Relaxed structures from a DFT study of the reaction O-H* + Hf(NEtMe)4 → O-Hf(NEtMe)3* + HNEtMe (first ligand exchange) on hydroxylated α-Al2O3(0001), with 5.1 terminal OH and 5.1 bridging OH per nm²

They can include metastable forms and reference structures, such as a clean host or a free molecule. Learned potentials proposed many of the starting structures, and made any amorphous part.

A slab (Al56C9H51HfN3O98), relaxed in r2SCAN+rVV10 with the first 56 atoms held:
218
Lattice="12.5758 0 0 -6.2879 10.891 0 0 0 32.5" pbc="T T F"
H 12.078 0.426 6.001
H 7.579 1.984 6.002
H 3.086 3.545 6.004
H -1.402 5.098 6.001
H 6.686 6.653 6.001
H 2.189 8.203 6
H -2.3 9.76 6
O 7.993 1.37 6.608
O 3.509 2.935 6.608
O -0.982 4.489 6.608
O 7.103 6.042 6.608
O 2.608 7.594 6.608
O -1.886 9.149 6.608
O 6.199 10.703 6.608
H 1.772 1.181 8.071
H 9.855 2.739 8.071
H 5.36 4.297 8.069
H 0.868 5.855 8.068
H -3.622 7.409 8.068
H 4.464 8.963 8.068
H -0.028 10.52 8.068
Al 7.934 1.521 8.303
Al 3.443 3.078 8.302
Al -1.048 4.634 8.303
Al 7.036 6.189 8.303
Al 2.545 7.744 8.302
Al -1.947 9.3 8.302
Al 6.138 10.856 8.303
O 1.209 1.086 8.858
O 9.294 2.642 8.858
O 4.803 4.198 8.859
O 0.311 5.755 8.858
O -4.18 7.31 8.858
O 3.904 8.866 8.857
O -0.588 10.422 8.856
O 10.981 0.625 9.012
O 3.784 1.529 9.038
O 6.489 2.181 9.012
O -0.707 3.085 9.038
O 1.997 3.737 9.012
O 7.378 4.64 9.038
O -2.493 5.293 9.012
O 2.887 6.196 9.038
O 5.591 6.848 9.012
O -1.605 7.752 9.038
O 1.1 8.405 9.012
O 6.479 9.307 9.038
O -3.392 9.96 9.012
O 1.988 10.864 9.038
Al 5.336 1.127 9.858
Al 0.844 2.683 9.858
Al 8.929 4.239 9.858
Al 4.438 5.794 9.858
Al -0.054 7.351 9.858
Al -4.545 8.906 9.858
Al 3.54 10.462 9.858
Al 2.731 0.522 10.198
Al 10.814 2.076 10.204
Al 6.327 3.632 10.203
Al 1.833 5.192 10.202
Al -2.661 6.744 10.202
Al 5.427 8.297 10.202
Al 0.938 9.855 10.207
O 4.301 0.083 11.102
O 6.744 0.546 11.132
O 9.606 0.963 11.142
O -0.186 1.638 11.094
O 2.256 2.11 11.124
O 5.116 2.519 11.142
O 7.899 3.185 11.104
O 10.339 3.657 11.133
O 0.622 4.08 11.14
O 3.402 4.751 11.1
O 5.846 5.21 11.121
O 8.709 5.624 11.133
O -1.089 6.308 11.104
O 1.356 6.778 11.136
O 4.214 7.188 11.136
O 7 7.856 11.092
O -3.131 8.332 11.125
O -0.277 8.744 11.15
O 2.507 9.414 11.108
O 4.945 9.88 11.121
O -4.762 10.302 11.126
Al 6.273 10.888 11.929
Al 8.072 1.553 11.962
Al 3.576 3.121 11.95
Al -0.917 4.674 11.953
Al 7.17 6.221 11.958
Al 2.688 7.786 11.965
Al -1.818 9.346 11.958
Al 5.404 1.034 12.461
Al 0.912 2.596 12.454
Al 8.998 4.136 12.465
Al 4.504 5.706 12.455
Al 0.012 7.265 12.465
Al -4.482 8.801 12.45
Al 3.615 10.354 12.479
O 8.351 0.072 13.283
O 11.219 0.495 13.273
O 1.109 0.962 13.292
O 3.867 1.636 13.28
O 6.726 2.041 13.297
O 9.177 2.506 13.346
O -0.623 3.189 13.282
O 2.232 3.609 13.288
O 4.678 4.068 13.314
O 7.465 4.738 13.277
O -2.254 5.151 13.294
O 0.186 5.638 13.322
O 2.967 6.312 13.283
O 5.812 6.693 13.272
O 8.297 7.162 13.271
O -1.532 7.854 13.304
O 1.333 8.283 13.308
O 3.801 8.737 13.348
O 6.572 9.426 13.251
O -3.166 9.819 13.296
O -0.722 10.294 13.328
Al 2.659 0.53 14.207
Al 6.255 3.632 14.2
Al 1.764 5.208 14.216
Al -2.752 6.739 14.212
Al 0.849 9.863 14.229
Al 10.75 2.052 14.251
Al 5.417 8.268 14.311
Al 3.643 3.04 14.549
Al -0.85 4.584 14.543
Al -6.225 10.823 14.488
Al 8.145 1.449 14.569
Al 7.221 6.174 14.563
Al 2.748 7.731 14.56
Al -1.778 9.243 14.566
O 6.965 0.424 15.428
O 9.668 1.018 15.421
O 2.49 1.994 15.419
O 5.19 2.628 15.397
O -1.987 3.527 15.43
O 0.706 4.214 15.385
O 6.101 5.054 15.403
O 8.788 5.729 15.382
O 1.587 6.672 15.419
O 4.247 7.313 15.443
O 6.814 7.697 15.413
O -0.218 8.862 15.411
O 5.247 9.793 15.406
O -4.696 10.431 15.412
O -0.3 1.52 15.456
O 3.287 4.649 15.523
O -1.231 6.189 15.549
O -2.956 8.221 15.462
O -2.135 10.856 15.52
O 7.776 3.055 15.571
O 2.4 9.344 15.598
Al -4.553 8.778 15.978
Al 5.502 1.069 16.102
Al 1.009 2.644 16.067
Al 9.126 4.179 16.096
Al 4.679 5.76 16.079
Al 0.127 7.3 16.109
H 11.828 1.239 16.297
H 7.175 2.983 16.328
H 2.749 4.567 16.326
H -1.799 6.091 16.33
H 1.801 9.205 16.346
Al 3.858 10.402 16.257
H -2.732 10.746 16.274
H 4.03 8.281 17.418
O 11.086 0.536 17.583
H 8.436 6.854 17.623
O 4.09 9.204 17.716
O 5.368 1.097 17.817
O 0.79 2.721 17.763
O 9.07 4.279 17.815
O 4.489 5.741 17.79
O 0 7.397 17.82
H 10.885 1.43 17.874
N -4.827 8.858 17.926
H -2.691 8.993 18.044
H -3.555 10.554 18.042
H 6.767 6.995 18.109
H 5.806 0.429 18.344
H 0.761 1.927 18.31
H 4.834 5.014 18.31
C 7.767 7.393 18.307
H 9.751 3.901 18.368
H 0.425 6.746 18.379
C -3.584 9.522 18.406
Hf 5.899 9.886 18.697
H 4.81 7.268 19.205
H -3.521 9.557 19.495
H 2.341 0.862 19.626
C 8.193 7.082 19.729
N 0.246 0.648 19.758
H -0.808 2.497 19.772
H 8.039 6.015 19.899
H -3.323 7.285 19.889
H 10.763 1.058 20.101
C 4.772 7.621 20.234
C 1.535 1.076 20.327
C -0.827 1.509 20.257
H 1.522 2.17 20.417
N 5.392 8.929 20.399
H 3.713 7.64 20.529
H 7.606 7.646 20.456
H 5.28 6.857 20.836
H -0.736 1.673 21.337
H -4.373 10.259 21.608
C 1.871 0.457 21.678
C 5.246 9.41 21.767
H 5.625 10.426 21.815
H 2.842 0.818 22.022
H 4.174 9.45 22.021
H 1.132 0.713 22.44
H 7.027 8.486 22.601
C 5.961 8.569 22.821
H 5.55 7.562 22.896
H 5.855 9.041 23.8

A slab (Al56C9H51HfN3O98), relaxed in r2SCAN+rVV10 with the first 56 atoms held:
218
Lattice="12.5758 0 0 -6.2879 10.891 0 0 0 32.5" pbc="T T F"
H 12.078 0.426 6.001
H 7.579 1.984 6.002
H 3.086 3.545 6.004
H -1.402 5.098 6.001
H 6.686 6.653 6.001
H 2.189 8.203 6
H -2.3 9.76 6
O 7.993 1.371 6.608
O 3.509 2.935 6.607
O -0.982 4.489 6.608
O 7.103 6.043 6.608
O 2.608 7.594 6.608
O -1.886 9.149 6.608
O 6.199 10.703 6.608
H 1.772 1.181 8.071
H 9.855 2.739 8.071
H 5.36 4.297 8.069
H 0.868 5.855 8.068
H -3.622 7.409 8.069
H 4.464 8.963 8.069
H -0.028 10.52 8.068
Al 7.934 1.521 8.303
Al 3.443 3.078 8.303
Al -1.048 4.633 8.303
Al 7.036 6.189 8.303
Al 2.545 7.744 8.303
Al -1.947 9.3 8.302
Al 6.138 10.855 8.303
O 1.209 1.086 8.858
O 9.293 2.642 8.858
O 4.803 4.198 8.859
O 0.311 5.755 8.858
O -4.18 7.31 8.858
O 3.904 8.866 8.857
O -0.588 10.422 8.857
O 10.981 0.625 9.012
O 3.784 1.529 9.037
O 6.489 2.181 9.012
O -0.707 3.085 9.038
O 1.997 3.737 9.011
O 7.378 4.64 9.038
O -2.493 5.293 9.012
O 2.887 6.196 9.038
O 5.591 6.848 9.012
O -1.605 7.752 9.038
O 1.1 8.405 9.012
O 6.479 9.307 9.038
O -3.392 9.96 9.012
O 1.988 10.864 9.038
Al 5.336 1.127 9.858
Al 0.844 2.683 9.858
Al 8.929 4.239 9.858
Al 4.438 5.794 9.858
Al -0.054 7.351 9.858
Al -4.545 8.906 9.858
Al 3.539 10.462 9.858
Al 2.731 0.522 10.204
Al 10.818 2.076 10.205
Al 6.325 3.631 10.203
Al 1.835 5.187 10.204
Al -2.658 6.744 10.201
Al 5.427 8.301 10.202
Al 0.936 9.856 10.201
O 4.303 0.081 11.096
O 6.745 0.547 11.126
O 9.609 0.965 11.14
O -0.187 1.638 11.103
O 2.254 2.105 11.134
O 5.116 2.519 11.143
O 7.9 3.189 11.097
O 10.341 3.66 11.132
O 0.625 4.075 11.147
O 3.407 4.743 11.1
O 5.847 5.212 11.127
O 8.71 5.631 11.139
O -1.086 6.302 11.098
O 1.354 6.771 11.126
O 4.218 7.187 11.135
O 6.999 7.86 11.095
O -3.136 8.328 11.124
O -0.275 8.744 11.138
O 2.508 9.415 11.094
O 4.951 9.886 11.129
O -4.767 10.301 11.14
Al 7.17 6.227 11.948
Al 2.682 7.784 11.947
Al -1.814 9.341 11.947
Al 12.561 0.006 11.96
Al 8.069 1.558 11.952
Al 3.579 3.113 11.965
Al -0.913 4.674 11.961
Al 5.404 1.031 12.46
Al 0.913 2.589 12.47
Al 9 4.14 12.462
Al 4.508 5.695 12.463
Al 0.015 7.255 12.457
Al -4.48 8.813 12.457
Al 3.613 10.367 12.462
O 8.362 0.069 13.273
O 11.222 0.493 13.295
O 1.087 0.958 13.329
O 3.87 1.63 13.284
O 6.73 2.04 13.285
O 9.176 2.512 13.324
O -0.627 3.185 13.294
O 2.24 3.603 13.302
O 4.681 4.064 13.33
O 7.463 4.736 13.27
O -2.253 5.156 13.293
O 0.182 5.625 13.321
O 2.964 6.289 13.262
O 5.833 6.707 13.277
O 8.27 7.18 13.308
O -1.527 7.849 13.268
O 1.338 8.267 13.282
O 3.783 8.736 13.309
O 6.562 9.409 13.278
O -3.156 9.823 13.281
O -0.71 10.29 13.313
Al 2.66 0.514 14.226
Al 10.742 2.076 14.235
Al 6.257 3.621 14.22
Al 1.756 5.185 14.21
Al -2.739 6.745 14.201
Al 5.354 8.29 14.221
Al 0.863 9.845 14.215
Al 8.145 1.461 14.548
Al 7.238 6.13 14.542
Al 2.753 7.685 14.537
Al -1.751 9.24 14.54
Al 3.656 3.027 14.576
Al -0.851 4.584 14.571
Al -6.235 10.801 14.562
O 4.291 7.275 15.347
O 6.996 0.406 15.398
O 9.69 1.057 15.387
O 2.496 1.971 15.414
O 5.208 2.599 15.402
O -2.01 3.543 15.44
O 0.709 4.178 15.383
O 6.095 5.069 15.397
O 8.799 5.738 15.367
O 1.602 6.628 15.385
O -2.903 8.193 15.4
O -0.204 8.842 15.371
O 5.185 9.749 15.405
O -4.685 10.39 15.392
O 7.77 3.053 15.54
O 6.853 7.712 15.54
O -2.124 10.834 15.525
O -0.311 1.512 15.583
O 3.321 4.617 15.627
O -1.194 6.188 15.587
O 2.379 9.272 15.558
Al 5.538 1.03 16.095
Al 1.054 2.635 16.125
Al 9.098 4.191 16.129
Al 4.683 5.77 16.144
Al 0.177 7.307 16.106
Al -4.365 8.827 16.112
Al 3.737 10.394 16.118
H 7.21 2.961 16.327
H -1.809 6.126 16.335
H -2.648 10.725 16.336
H 11.7 1.41 16.367
H 2.73 4.508 16.39
H 6.335 7.589 16.36
H 1.85 9.145 16.365
O 5.413 0.984 17.794
O 1.047 2.827 17.819
O 8.838 4.293 17.807
O 4.847 6.135 17.794
O 0.309 7.52 17.796
O -4.503 8.853 17.803
O 3.658 10.503 17.817
H 5.896 0.355 18.329
H 0.836 6.917 18.321
H 1.44 2.201 18.426
H 5.399 5.669 18.448
H -4.295 8.095 18.368
H 4.096 9.872 18.388
H 5.504 3.239 18.579
H -2.168 7.923 18.875
H -1.904 6.193 19.029
H 8.804 2.12 19.549
C 5.342 3.599 19.598
H 4.32 4.009 19.625
Hf 8.315 4.933 19.56
C -2.261 7.081 19.576
N 6.3 4.666 19.872
N -3.669 6.868 19.938
H 4.697 1.657 20.268
H 10.385 1.97 20.286
H -3.884 8.934 20.343
H -0.304 7.426 20.405
H 6.426 1.953 20.492
C 9.357 2.305 20.475
C 5.435 2.409 20.547
C -4.21 7.963 20.736
H 7.276 7.959 20.698
C -1.33 7.324 20.758
N 9.282 3.708 20.854
H 5.19 6.092 21.004
C 6.012 5.372 21.118
H 8.925 1.657 21.252
H -1.589 8.246 21.28
H -0.683 4.261 21.434
H 6.884 5.953 21.455
H -1.377 6.502 21.473
H 5.251 2.693 21.584
H -3.903 7.911 21.788
H 5.769 4.693 21.942
H -0.982 2.667 22.129
C -1.208 3.729 22.231
C 9.865 3.99 22.151
H -2.908 5.039 22.395
H 9.359 3.39 22.927
H -0.812 4.061 23.192
